Relaxed surfaces of Zr2Lu3Bi3 (P63/mcm)

Miller indices refer to the conventional cell with roughly a = 8.9 Å, c = 6.0 Å. A slab's termination, or an adsorbate's site, needn't be the most stable one. Unless it was free, the lattice is the bulk crystal's, which may come from another functional.

A (10-10) slab (12 Bi, 12 Lu and 8 Zr atoms), relaxed in r2SCAN+rVV10:
32
Lattice="5.9702 0 0 0 8.813 0 0 0 28.8184" pbc="T T F"
Bi 1.493 2.601 7.425
Bi 4.478 6.212 7.425
Zr 0 0 8.158
Zr 2.985 0 8.158
Lu 4.478 3.331 8.648
Lu 1.493 5.482 8.648
Bi 4.478 1 10.63
Lu 1.493 2.227 10.552
Lu 4.478 6.586 10.552
Bi 1.493 7.813 10.63
Lu 4.478 3.322 12.514
Lu 1.493 5.491 12.514
Zr 0 0 13.165
Zr 2.985 0 13.165
Bi 1.493 2.682 13.545
Bi 4.478 6.131 13.545
Bi 4.478 1.725 15.273
Bi 1.493 7.089 15.273
Zr 0 4.407 15.653
Zr 2.985 4.407 15.653
Lu 1.493 1.084 16.304
Lu 4.478 7.729 16.304
Bi 1.493 3.406 18.189
Bi 4.478 5.407 18.189
Lu 4.478 2.18 18.267
Lu 1.493 6.633 18.267
Lu 1.493 1.075 20.17
Lu 4.478 7.738 20.17
Zr 0 4.407 20.66
Zr 2.985 4.407 20.66
Bi 4.478 1.805 21.393
Bi 1.493 7.008 21.393

A (0001) slab (12 Bi, 12 Lu and 8 Zr atoms), relaxed in r2SCAN+rVV10:
32
Lattice="8.813 0 0 -4.4065 7.6323 0 0 0 27.1804" pbc="T T F"
Zr 0 5.088 7.885
Bi 3.442 0.104 8.799
Bi 7.002 2.928 8.799
Bi 2.776 4.6 8.799
Lu 1.074 1.986 9.304
Lu -3.223 5.709 9.304
Lu 2.15 7.569 9.304
Zr 4.407 2.544 10.513
Zr 0 5.088 10.59
Bi 5.352 0.024 12.106
Lu -1.099 1.916 12.088
Bi 1.751 2.985 12.106
Bi 6.117 4.623 12.106
Lu 3.296 5.722 12.088
Lu -2.197 7.626 12.088
Zr 4.407 2.544 13.609
Zr 0 5.088 13.572
Lu 6.604 0.007 15.092
Lu 1.11 1.91 15.092
Bi -1.71 3.009 15.074
Bi 2.656 4.647 15.074
Lu 5.505 5.716 15.092
Bi -0.946 7.609 15.074
Zr 4.407 2.544 16.59
Zr 0 5.088 16.667
Lu 2.257 0.063 17.877
Lu 7.63 1.923 17.877
Lu 3.333 5.646 17.877
Bi 1.631 3.033 18.382
Bi -2.596 4.704 18.382
Bi 0.965 7.528 18.382
Zr 4.407 2.544 19.295

A (11-20) slab (18 Bi, 18 Lu and 12 Zr atoms), relaxed in r2SCAN+rVV10:
48
Lattice="5.9702 0 0 0 15.2646 0 0 0 28.4275" pbc="T T F"
Bi 4.478 3.061 8.03
Bi 4.478 12.203 8.03
Lu 4.478 0 8.159
Lu 1.493 1.791 8.727
Bi 4.478 7.632 8.733
Lu 1.493 13.474 8.727
Zr 3.021 5.108 9.814
Zr 5.934 5.108 9.814
Zr 3.021 10.157 9.814
Zr 5.934 10.157 9.814
Bi 1.493 7.632 10.662
Lu 4.478 1.942 10.975
Lu 4.478 13.323 10.975
Bi 1.493 3.001 11.516
Bi 1.493 12.263 11.516
Lu 1.493 0 11.983
Lu 4.478 7.632 12.02
Bi 4.478 4.682 12.526
Bi 4.478 10.583 12.526
Lu 1.493 5.802 13.095
Lu 1.493 9.462 13.095
Bi 4.478 0 13.261
Zr 0 2.54 14.214
Zr 2.985 2.54 14.214
Zr 0 12.724 14.214
Zr 2.985 12.724 14.214
Bi 1.493 0 15.167
Lu 4.478 5.802 15.332
Lu 4.478 9.462 15.332
Bi 1.493 4.682 15.901
Bi 1.493 10.583 15.901
Lu 4.478 0 16.445
Lu 1.493 7.632 16.407
Bi 4.478 3.001 16.912
Bi 4.478 12.263 16.912
Lu 1.493 1.942 17.452
Lu 1.493 13.323 17.452
Bi 4.478 7.632 17.765
Zr 0.036 5.108 18.613
Zr 2.949 5.108 18.613
Zr 0.036 10.157 18.613
Zr 2.949 10.157 18.613
Lu 4.478 1.791 19.701
Bi 1.493 7.632 19.694
Lu 4.478 13.474 19.701
Lu 1.493 0 20.269
Bi 1.493 3.061 20.397
Bi 1.493 12.203 20.397

A (11-22) slab (30 Bi, 30 Lu and 20 Zr atoms), relaxed in r2SCAN+rVV10:
80
Lattice="10.6449 0 0 0 15.2646 0 0 0 26.505" pbc="T T F"
Bi 7.022 0 7.507
Lu 1.857 1.969 7.876
Bi 6.385 4.638 7.862
Bi 6.385 10.627 7.862
Lu 1.857 13.295 7.876
Zr 8.609 2.519 8.34
Bi 0.256 4.605 8.27
Bi 0.256 10.66 8.27
Zr 8.609 12.746 8.34
Zr 3.399 4.865 8.373
Zr 3.399 10.4 8.373
Lu 6.154 7.632 8.474
Lu 0.397 7.632 8.665
Bi 10.39 0 8.805
Lu 5.086 1.882 8.928
Lu 5.086 13.383 8.928
Bi 3.341 7.632 9.779
Lu 8.596 5.694 10.088
Lu 8.596 9.571 10.088
Bi 2.786 2.974 10.622
Bi 2.786 12.291 10.622
Lu 7.674 0 10.683
Zr 10.338 2.546 10.702
Zr 10.338 12.718 10.702
Lu 2.392 0 10.813
Zr 5.011 5.105 10.766
Zr 5.011 10.159 10.766
Bi 7.261 2.972 11.035
Bi 7.261 12.293 11.035
Lu 1.464 5.749 11.382
Lu 1.464 9.516 11.382
Bi 6.697 7.632 11.508
Bi 10.366 0 12.485
Lu 4.977 1.875 12.669
Lu 4.977 13.389 12.669
Bi 9.754 4.658 12.934
Bi 9.754 10.607 12.934
Lu 3.978 7.632 13.204
Zr 1.374 2.539 13.253
Zr 6.697 5.076 13.253
Lu 9.416 7.632 13.301
Zr 6.697 10.189 13.253
Zr 1.374 12.726 13.253
Bi 3.64 4.658 13.571
Bi 3.64 10.607 13.571
Lu 8.417 1.875 13.836
Lu 8.417 13.389 13.836
Bi 3.028 0 14.02
Bi 6.696 7.632 14.997
Lu 1.285 5.749 15.123
Lu 1.285 9.516 15.123
Bi 6.132 2.972 15.47
Bi 6.132 12.293 15.47
Lu 0.357 0 15.692
Zr 8.383 5.105 15.739
Zr 8.383 10.159 15.739
Lu 5.719 0 15.822
Zr 3.055 2.546 15.803
Zr 3.055 12.718 15.803
Bi 10.608 2.974 15.883
Bi 10.608 12.291 15.883
Lu 4.798 5.694 16.417
Lu 4.798 9.571 16.417
Bi 10.052 7.632 16.726
Lu 8.307 1.882 17.577
Lu 8.307 13.383 17.577
Bi 3.004 0 17.7
Lu 2.351 7.632 17.84
Lu 7.24 7.632 18.031
Zr 9.995 4.865 18.132
Zr 9.995 10.4 18.132
Zr 4.785 2.519 18.165
Bi 2.493 4.605 18.235
Bi 2.493 10.66 18.235
Zr 4.785 12.746 18.165
Lu 0.892 1.969 18.629
Bi 7.008 4.638 18.643
Bi 7.008 10.627 18.643
Lu 0.892 13.295 18.629
Bi 6.372 0 18.998
